Relaxed structures from a DFT study of these cases:
- the etch step (*Si)SiF3 + F2(g) → *SiF + SiF4(g) (F2 breaking the last Si-Si back bond; once the site has reacted with 2 F2; Ge in place of one of the site's Si neighbours) on Si(100)-(2×1), with one F on each dimer atom
- the etch step F2(g) → F (on a further Si and a further Si) + F (on a further Si), with the surface's Si-Si parted (the first reaction of F2 near the Si-Si back bond of (*Si)SiF3; once the site has reacted with 2 F2; Ge in place of one of the site's Si neighbours) on Si(100)-(2×1), with one F on each dimer atom

They can include metastable forms and reference structures, such as a clean host or a free molecule. Learned potentials proposed many of the starting structures, and made any amorphous part.

A slab (F12GeH16Si55), relaxed in r2SCAN+rVV10 with the first 32 atoms held:
84
Lattice="10.8715 0 0 0 10.8715 0 0 0 22.5" pbc="T T F"
H 0.806 0.806 6.004
H 6.24 0.804 6
H 1.912 1.912 6.004
H 7.35 1.914 6
H 3.523 3.523 6.004
H 8.957 3.522 6
H 4.63 4.63 6.004
H 10.068 4.632 6
H 0.804 6.24 6
H 6.241 6.241 6.004
H 1.914 7.35 6
H 7.348 7.348 6.004
H 3.522 8.957 6
H 8.959 8.959 6.004
H 4.632 10.068 6
H 10.066 10.066 6.004
Si 0 0 6.927
Si 5.436 0 6.927
Si 2.718 2.718 6.927
Si 8.154 2.718 6.927
Si 0 5.436 6.927
Si 5.436 5.436 6.927
Si 2.718 8.154 6.927
Si 8.154 8.154 6.927
Si 4.077 1.359 8.286
Si 9.513 1.359 8.286
Si 1.359 4.077 8.286
Si 6.795 4.077 8.286
Si 4.077 6.795 8.286
Si 9.513 6.795 8.286
Si 1.359 9.513 8.286
Si 6.795 9.513 8.286
Si 8.132 0.026 9.649
Si 5.459 2.701 9.648
Si 10.87 2.725 9.64
Si 8.135 5.43 9.622
Si 2.702 5.453 9.646
Si 0.025 8.138 9.637
Si 5.422 8.156 9.646
Si 2.74 10.859 9.654
Si 4.101 4.098 10.944
Si 9.529 9.522 10.923
Si 1.398 1.392 10.976
Si 9.45 4.044 10.981
Si 6.774 6.774 10.972
Si 6.786 1.362 11.084
Si 1.363 6.796 11.061
Si 4.077 9.49 11.056
Si 8.156 8.166 12.237
Si 0.033 0 12.26
Si 2.793 2.766 12.326
Si 5.424 5.409 12.35
Si 10.734 5.461 12.311
Si 5.418 10.853 12.447
Si 8.164 2.726 12.467
Si 2.738 8.136 12.471
Ge 1.146 3.965 13.613
Si 9.576 1.272 13.72
Si 9.442 6.849 13.692
Si 6.905 9.5 13.697
Si 1.33 9.556 13.723
Si 4.033 1.382 13.774
Si 6.783 4.14 13.797
Si 4.186 6.803 13.781
F 1.7 5.449 14.637
Si 6.011 7.742 14.92
Si 10.412 8.608 14.897
Si 8.722 10.319 14.926
Si 2.219 0.47 14.974
Si 0.462 2.138 15.002
Si 7.672 5.987 14.97
Si 5.651 2.501 15.069
F 6.801 1.384 15.223
F 3.251 3.946 15.526
Si 3.449 5.547 15.625
F 4.905 5.492 16.334
F 5.598 8.221 16.391
F 10.796 8.198 16.393
F 2.617 0.069 16.468
F 0.074 2.578 16.484
F 8.112 5.618 16.46
F 8.438 10.608 16.471
F 5.302 2.801 16.576
F 2.591 6.221 16.757

A slab (F12GeH16Si55), relaxed in r2SCAN+rVV10 with the first 32 atoms held:
84
Lattice="10.8715 0 0 0 10.8715 0 0 0 22.5" pbc="T T F"
H 0.81 0.81 6
H 6.24 0.8 6
H 1.91 1.91 6
H 7.35 1.91 6
H 3.52 3.52 6
H 8.96 3.52 6
H 4.63 4.63 6
H 10.07 4.63 6
H 0.8 6.24 6
H 6.24 6.24 6
H 1.91 7.35 6
H 7.35 7.35 6
H 3.52 8.96 6
H 8.96 8.96 6
H 4.63 10.07 6
H 10.07 10.07 6
Si 0 0 6.93
Si 5.44 0 6.93
Si 2.72 2.72 6.93
Si 8.15 2.72 6.93
Si 0 5.44 6.93
Si 5.44 5.44 6.93
Si 2.72 8.15 6.93
Si 8.15 8.15 6.93
Si 4.08 1.36 8.29
Si 9.51 1.36 8.29
Si 1.36 4.08 8.29
Si 6.79 4.08 8.29
Si 4.08 6.79 8.29
Si 9.51 6.79 8.29
Si 1.36 9.51 8.29
Si 6.79 9.51 8.29
Si 10.858 2.736 9.64
Si 2.698 5.457 9.65
Si 0.02 8.136 9.647
Si 2.741 10.846 9.617
Si 8.132 0.02 9.65
Si 5.458 2.705 9.65
Si 8.151 5.426 9.668
Si 5.423 8.154 9.651
Si 1.344 1.314 10.904
Si 4.064 4.069 10.94
Si 9.5 9.5 10.937
Si 6.737 6.76 11.003
Si 4.094 9.533 11.028
Si 6.804 1.377 11.079
Si 9.537 4.093 11.061
Si 1.39 6.824 11.075
Si 2.741 2.636 12.203
Si 8.138 8.144 12.268
Si 10.862 10.861 12.268
Si 5.341 5.399 12.368
Si 2.749 8.222 12.439
Si 5.436 10.868 12.444
Si 8.176 2.755 12.455
Si 0.003 5.491 12.456
Ge 1.323 3.864 13.648
Si 9.56 1.309 13.723
Si 4 1.372 13.723
Si 9.461 6.872 13.742
Si 6.891 9.511 13.72
Si 1.303 9.571 13.737
Si 6.765 4.149 13.753
Si 4.153 6.882 13.774
F 2.739 4.461 14.646
Si 6.014 7.734 14.933
Si 10.365 8.676 14.938
Si 8.68 10.387 14.936
Si 2.219 0.465 14.98
Si 0.464 2.122 15.012
Si 5.473 2.66 15.022
Si 7.669 5.968 14.953
F 1.238 6.25 15.431
F 6.505 1.592 15.619
Si 2.798 6.531 15.64
F 2.748 8.049 16.14
F 4.787 3.353 16.267
F 5.636 8.088 16.448
F 2.655 0.1 16.471
F 0.068 2.571 16.49
F 8.046 5.576 16.457
F 10.672 8.363 16.474
F 8.372 10.702 16.47
F 3.339 5.709 16.859

A slab (F10GeH16Si54), relaxed in r2SCAN+rVV10 with the first 32 atoms held:
81
Lattice="10.8715 0 0 0 10.8715 0 0 0 22.5" pbc="T T F"
H 0.81 0.81 6
H 6.24 0.8 6
H 1.91 1.91 6
H 7.35 1.91 6
H 3.52 3.52 6
H 8.96 3.52 6
H 4.63 4.63 6
H 10.07 4.63 6
H 0.8 6.24 6
H 6.24 6.24 6
H 1.91 7.35 6
H 7.35 7.35 6
H 3.52 8.96 6
H 8.96 8.96 6
H 4.63 10.07 6
H 10.07 10.07 6
Si 0 0 6.93
Si 5.44 0 6.93
Si 2.72 2.72 6.93
Si 8.15 2.72 6.93
Si 0 5.44 6.93
Si 5.44 5.44 6.93
Si 2.72 8.15 6.93
Si 8.15 8.15 6.93
Si 4.08 1.36 8.29
Si 9.51 1.36 8.29
Si 1.36 4.08 8.29
Si 6.79 4.08 8.29
Si 4.08 6.79 8.29
Si 9.51 6.79 8.29
Si 1.36 9.51 8.29
Si 6.79 9.51 8.29
Si 8.131 0.019 9.649
Si 0.001 2.725 9.648
Si 2.701 5.45 9.648
Si 8.169 5.413 9.618
Si 0.021 8.129 9.644
Si 5.413 8.17 9.64
Si 2.725 0.006 9.672
Si 5.449 2.698 9.653
Si 4.088 4.092 10.948
Si 6.833 6.814 10.906
Si 9.532 9.525 10.929
Si 1.396 1.427 11.02
Si 9.479 4.045 11.014
Si 6.776 1.348 11.079
Si 1.351 6.774 11.068
Si 4.062 9.492 11.063
Si 5.5 5.438 12.216
Si 8.157 8.177 12.254
Si 0.023 10.87 12.27
Si 2.763 2.83 12.396
Si 10.77 5.438 12.384
Si 8.159 2.703 12.45
Si 2.718 8.119 12.467
Si 5.399 10.853 12.458
Si 9.496 1.208 13.72
Si 6.772 4.143 13.714
Si 4.239 6.752 13.669
Si 9.432 6.843 13.706
Si 6.823 9.442 13.719
Si 1.302 9.528 13.73
Si 3.997 1.38 13.763
Ge 1.102 3.954 13.809
F 3.542 5.606 14.556
Si 10.366 8.613 14.919
Si 8.627 10.289 14.938
Si 2.194 0.434 14.971
Si 0.374 2.024 15.008
Si 5.454 2.708 15.03
Si 7.663 5.939 14.953
Si 5.962 7.659 14.959
F 1.316 5.001 15.213
F 6.498 1.723 15.734
F 4.69 3.476 16.185
F 8.077 5.528 16.442
F 5.551 8.071 16.449
F 10.746 8.234 16.424
F 2.619 0.036 16.46
F 10.864 2.414 16.507
F 8.319 10.629 16.468

A slab (F10GeH16Si54), relaxed in r2SCAN+rVV10 with the first 32 atoms held:
81
Lattice="10.8715 0 0 0 10.8715 0 0 0 22.5" pbc="T T F"
H 0.81 0.81 6
H 6.24 0.8 6
H 1.91 1.91 6
H 7.35 1.91 6
H 3.52 3.52 6
H 8.96 3.52 6
H 4.63 4.63 6
H 10.07 4.63 6
H 0.8 6.24 6
H 6.24 6.24 6
H 1.91 7.35 6
H 7.35 7.35 6
H 3.52 8.96 6
H 8.96 8.96 6
H 4.63 10.07 6
H 10.07 10.07 6
Si 0 0 6.93
Si 5.44 0 6.93
Si 2.72 2.72 6.93
Si 8.15 2.72 6.93
Si 0 5.44 6.93
Si 5.44 5.44 6.93
Si 2.72 8.15 6.93
Si 8.15 8.15 6.93
Si 4.08 1.36 8.29
Si 9.51 1.36 8.29
Si 1.36 4.08 8.29
Si 6.79 4.08 8.29
Si 4.08 6.79 8.29
Si 9.51 6.79 8.29
Si 1.36 9.51 8.29
Si 6.79 9.51 8.29
Si 8.13 0.023 9.649
Si 10.854 2.739 9.638
Si 2.703 5.452 9.647
Si 0.021 8.135 9.643
Si 5.43 8.15 9.65
Si 2.744 10.842 9.609
Si 5.456 2.712 9.657
Si 8.143 5.427 9.68
Si 1.339 1.304 10.885
Si 9.499 9.498 10.93
Si 4.063 4.075 10.957
Si 6.718 6.757 11.029
Si 4.115 9.543 11.016
Si 6.81 1.384 11.082
Si 9.537 4.092 11.07
Si 1.391 6.819 11.063
Si 2.732 2.615 12.182
Si 10.85 0 12.255
Si 8.149 8.138 12.265
Si 5.287 5.426 12.425
Si 2.751 8.233 12.4
Si 5.453 10.87 12.449
Si 8.17 2.763 12.47
Si 0.023 5.482 12.456
Si 9.574 1.322 13.733
Si 4.009 1.377 13.715
Ge 1.367 3.872 13.65
Si 9.477 6.861 13.735
Si 6.925 9.515 13.717
Si 1.314 9.581 13.693
Si 6.752 4.165 13.764
Si 4.138 7 13.841
F 2.803 4.472 14.517
Si 10.411 8.661 14.914
Si 8.718 10.381 14.942
Si 2.228 0.459 14.957
Si 0.49 2.134 15.012
Si 5.457 2.679 15.033
Si 7.689 5.971 14.967
Si 6.056 7.76 14.97
F 3.155 6.769 15.092
F 6.479 1.611 15.651
F 4.753 3.376 16.267
F 2.659 0.025 16.435
F 10.808 8.279 16.415
F 0.09 2.55 16.5
F 8.085 5.568 16.464
F 5.684 8.156 16.475
F 8.394 10.687 16.476

A slab (F12GeH16Si55), relaxed in r2SCAN+rVV10 with the first 32 atoms held:
84
Lattice="10.8715 0 0 0 10.8715 0 0 0 27.5" pbc="T T F"
H 0.81 0.81 6
H 6.24 0.8 6
H 1.91 1.91 6
H 7.35 1.91 6
H 3.52 3.52 6
H 8.96 3.52 6
H 4.63 4.63 6
H 10.07 4.63 6
H 0.8 6.24 6
H 6.24 6.24 6
H 1.91 7.35 6
H 7.35 7.35 6
H 3.52 8.96 6
H 8.96 8.96 6
H 4.63 10.07 6
H 10.07 10.07 6
Si 0 0 6.93
Si 5.44 0 6.93
Si 2.72 2.72 6.93
Si 8.15 2.72 6.93
Si 0 5.44 6.93
Si 5.44 5.44 6.93
Si 2.72 8.15 6.93
Si 8.15 8.15 6.93
Si 4.08 1.36 8.29
Si 9.51 1.36 8.29
Si 1.36 4.08 8.29
Si 6.79 4.08 8.29
Si 4.08 6.79 8.29
Si 9.51 6.79 8.29
Si 1.36 9.51 8.29
Si 6.79 9.51 8.29
Si 10.858 2.737 9.64
Si 2.698 5.457 9.65
Si 0.02 8.136 9.647
Si 2.741 10.846 9.617
Si 8.132 0.02 9.65
Si 5.458 2.705 9.65
Si 8.151 5.426 9.668
Si 5.423 8.154 9.651
Si 1.344 1.314 10.904
Si 4.064 4.069 10.94
Si 9.5 9.499 10.937
Si 6.737 6.76 11.003
Si 4.094 9.533 11.028
Si 6.804 1.377 11.079
Si 9.537 4.093 11.061
Si 1.39 6.824 11.075
Si 2.741 2.636 12.203
Si 8.138 8.144 12.268
Si 10.862 10.861 12.268
Si 5.341 5.399 12.368
Si 2.749 8.222 12.439
Si 5.436 10.868 12.444
Si 8.176 2.755 12.455
Si 0.003 5.491 12.456
Ge 1.323 3.864 13.648
Si 9.56 1.309 13.723
Si 4 1.372 13.723
Si 9.461 6.872 13.742
Si 6.891 9.511 13.72
Si 1.303 9.571 13.737
Si 6.765 4.148 13.753
Si 4.153 6.882 13.774
F 2.739 4.461 14.646
Si 6.014 7.734 14.933
Si 10.365 8.676 14.938
Si 8.68 10.387 14.936
Si 2.218 0.465 14.98
Si 0.464 2.122 15.012
Si 5.473 2.66 15.022
Si 7.669 5.968 14.953
F 1.238 6.25 15.431
F 6.505 1.592 15.619
Si 2.798 6.531 15.64
F 2.748 8.049 16.14
F 4.787 3.353 16.267
F 5.636 8.088 16.448
F 2.655 0.1 16.471
F 0.068 2.571 16.49
F 8.046 5.575 16.457
F 10.672 8.363 16.474
F 8.372 10.702 16.47
F 3.339 5.709 16.859

A slab (F14GeH16Si55), relaxed in r2SCAN+rVV10 with the first 32 atoms held:
86
Lattice="10.8715 0 0 0 10.8715 0 0 0 27.5" pbc="T T F"
H 0.81 0.81 6
H 6.24 0.8 6
H 1.91 1.91 6
H 7.35 1.91 6
H 3.52 3.52 6
H 8.96 3.52 6
H 4.63 4.63 6
H 10.07 4.63 6
H 0.8 6.24 6
H 6.24 6.24 6
H 1.91 7.35 6
H 7.35 7.35 6
H 3.52 8.96 6
H 8.96 8.96 6
H 4.63 10.07 6
H 10.07 10.07 6
Si 0 0 6.93
Si 5.44 0 6.93
Si 2.72 2.72 6.93
Si 8.15 2.72 6.93
Si 0 5.44 6.93
Si 5.44 5.44 6.93
Si 2.72 8.15 6.93
Si 8.15 8.15 6.93
Si 4.08 1.36 8.29
Si 9.51 1.36 8.29
Si 1.36 4.08 8.29
Si 6.79 4.08 8.29
Si 4.08 6.79 8.29
Si 9.51 6.79 8.29
Si 1.36 9.51 8.29
Si 6.79 9.51 8.29
Si 10.858 2.737 9.64
Si 2.697 5.457 9.65
Si 0.02 8.135 9.648
Si 2.741 10.847 9.617
Si 8.132 0.019 9.65
Si 5.457 2.705 9.65
Si 8.152 5.426 9.667
Si 5.423 8.154 9.65
Si 1.344 1.315 10.905
Si 4.06 4.067 10.941
Si 9.5 9.498 10.937
Si 6.739 6.761 11.002
Si 4.094 9.535 11.027
Si 6.805 1.378 11.078
Si 9.538 4.094 11.061
Si 1.388 6.823 11.077
Si 2.736 2.637 12.208
Si 8.139 8.142 12.271
Si 10.863 10.86 12.267
Si 5.343 5.397 12.363
Si 2.749 8.222 12.436
Si 5.437 10.87 12.443
Si 8.177 2.754 12.454
Si 0.002 5.489 12.459
Si 9.564 1.31 13.722
Si 4.001 1.372 13.723
Ge 1.32 3.866 13.658
Si 6.765 4.147 13.75
Si 9.461 6.87 13.748
Si 6.896 9.519 13.718
Si 1.304 9.569 13.737
Si 4.164 6.888 13.764
F 2.739 4.471 14.646
Si 7.66 5.971 14.948
Si 6.017 7.744 14.925
Si 10.367 8.676 14.942
Si 8.685 10.39 14.937
Si 2.222 0.461 14.98
Si 0.467 2.116 15.017
Si 5.471 2.663 15.022
F 1.251 6.297 15.363
F 6.503 1.596 15.623
Si 2.807 6.549 15.625
F 2.765 8.063 16.136
F 4.785 3.359 16.265
F 5.638 8.09 16.442
F 2.658 0.097 16.47
F 0.064 2.533 16.503
F 7.999 5.581 16.465
F 10.677 8.362 16.478
F 8.372 10.706 16.471
F 3.322 5.718 16.85
F 10.305 5.274 17.39
F 0.743 5.102 17.857

A slab (F14GeH16Si55), relaxed in r2SCAN+rVV10 with the first 32 atoms held:
86
Lattice="10.8715 0 0 0 10.8715 0 0 0 27.5" pbc="T T F"
H 0.81 0.81 6
H 6.24 0.8 6
H 1.91 1.91 6
H 7.35 1.91 6
H 3.52 3.52 6
H 8.96 3.52 6
H 4.63 4.63 6
H 10.07 4.63 6
H 0.8 6.24 6
H 6.24 6.24 6
H 1.91 7.35 6
H 7.35 7.35 6
H 3.52 8.96 6
H 8.96 8.96 6
H 4.63 10.07 6
H 10.07 10.07 6
Si 0 0 6.93
Si 5.44 0 6.93
Si 2.72 2.72 6.93
Si 8.15 2.72 6.93
Si 0 5.44 6.93
Si 5.44 5.44 6.93
Si 2.72 8.15 6.93
Si 8.15 8.15 6.93
Si 4.08 1.36 8.29
Si 9.51 1.36 8.29
Si 1.36 4.08 8.29
Si 6.79 4.08 8.29
Si 4.08 6.79 8.29
Si 9.51 6.79 8.29
Si 1.36 9.51 8.29
Si 6.79 9.51 8.29
Si 10.858 2.737 9.64
Si 2.698 5.457 9.65
Si 0.02 8.136 9.647
Si 2.741 10.847 9.617
Si 8.132 0.021 9.65
Si 5.458 2.705 9.65
Si 8.151 5.426 9.668
Si 5.422 8.154 9.651
Si 1.344 1.315 10.904
Si 4.064 4.069 10.94
Si 9.5 9.5 10.937
Si 6.737 6.76 11.002
Si 4.093 9.533 11.028
Si 6.804 1.377 11.079
Si 9.537 4.093 11.061
Si 1.39 6.824 11.075
Si 2.74 2.637 12.204
Si 8.137 8.144 12.267
Si 10.862 10.861 12.268
Si 5.341 5.399 12.368
Si 2.748 8.222 12.439
Si 5.435 10.869 12.444
Si 8.175 2.755 12.455
Si 0.004 5.49 12.455
Ge 1.323 3.865 13.649
Si 9.561 1.31 13.724
Si 3.998 1.372 13.724
Si 9.46 6.871 13.74
Si 6.89 9.511 13.719
Si 1.303 9.571 13.738
Si 6.765 4.149 13.755
Si 4.154 6.883 13.773
F 2.739 4.462 14.646
Si 6.014 7.735 14.932
Si 10.363 8.677 14.936
Si 8.678 10.389 14.935
Si 2.217 0.464 14.983
Si 0.463 2.123 15.014
Si 5.471 2.66 15.022
Si 7.67 5.969 14.954
F 1.24 6.257 15.419
F 6.505 1.59 15.615
Si 2.8 6.534 15.64
F 2.755 8.053 16.134
F 4.788 3.348 16.27
F 5.637 8.091 16.447
F 2.652 0.097 16.473
F 0.068 2.574 16.493
F 8.049 5.579 16.458
F 10.666 8.361 16.474
F 8.366 10.705 16.468
F 3.345 5.708 16.854
F 0.977 6.838 18.255
F 1.66 6.187 19.288

A slab (F14GeH16Si55), relaxed in r2SCAN+rVV10 with the first 32 atoms held:
86
Lattice="10.8715 0 0 0 10.8715 0 0 0 27.5" pbc="T T F"
H 0.81 0.81 6
H 6.24 0.8 6
H 1.91 1.91 6
H 7.35 1.91 6
H 3.52 3.52 6
H 8.96 3.52 6
H 4.63 4.63 6
H 10.07 4.63 6
H 0.8 6.24 6
H 6.24 6.24 6
H 1.91 7.35 6
H 7.35 7.35 6
H 3.52 8.96 6
H 8.96 8.96 6
H 4.63 10.07 6
H 10.07 10.07 6
Si 0 0 6.93
Si 5.44 0 6.93
Si 2.72 2.72 6.93
Si 8.15 2.72 6.93
Si 0 5.44 6.93
Si 5.44 5.44 6.93
Si 2.72 8.15 6.93
Si 8.15 8.15 6.93
Si 4.08 1.36 8.29
Si 9.51 1.36 8.29
Si 1.36 4.08 8.29
Si 6.79 4.08 8.29
Si 4.08 6.79 8.29
Si 9.51 6.79 8.29
Si 1.36 9.51 8.29
Si 6.79 9.51 8.29
Si 8.13 0.02 9.65
Si 10.861 2.736 9.64
Si 2.698 5.455 9.65
Si 0.019 8.136 9.647
Si 5.422 8.156 9.65
Si 2.741 10.847 9.618
Si 5.458 2.704 9.65
Si 8.152 5.426 9.668
Si 1.347 1.315 10.908
Si 4.061 4.064 10.941
Si 9.498 9.5 10.936
Si 6.738 6.764 11
Si 4.095 9.535 11.03
Si 6.801 1.375 11.08
Si 9.54 4.093 11.06
Si 1.391 6.825 11.073
Si 2.747 2.629 12.215
Si 8.137 8.145 12.27
Si 10.858 10.863 12.265
Si 8.175 2.755 12.448
Si 5.338 5.404 12.358
Si 2.748 8.223 12.437
Si 0.007 5.491 12.454
Si 5.433 10.868 12.453
Ge 1.326 3.865 13.648
Si 9.554 1.308 13.72
Si 4.002 1.367 13.748
Si 6.765 4.156 13.734
Si 9.466 6.873 13.74
Si 6.89 9.51 13.727
Si 1.3 9.573 13.731
Si 4.152 6.881 13.77
F 2.741 4.455 14.655
Si 7.676 5.962 14.944
Si 6.019 7.722 14.926
Si 10.367 8.678 14.939
Si 8.681 10.387 14.94
Si 2.2 0.464 14.987
Si 0.454 2.127 15.008
Si 5.498 2.662 15.015
F 1.245 6.248 15.438
F 6.58 1.612 15.557
Si 2.806 6.526 15.642
F 2.764 8.043 16.145
F 4.845 3.341 16.285
F 8.045 5.563 16.448
F 2.574 0.085 16.489
F 0.057 2.577 16.486
F 5.648 8.047 16.452
F 10.678 8.362 16.473
F 8.377 10.7 16.476
F 3.353 5.701 16.857
F 5.284 10.393 17.242
F 5.026 0.806 17.735
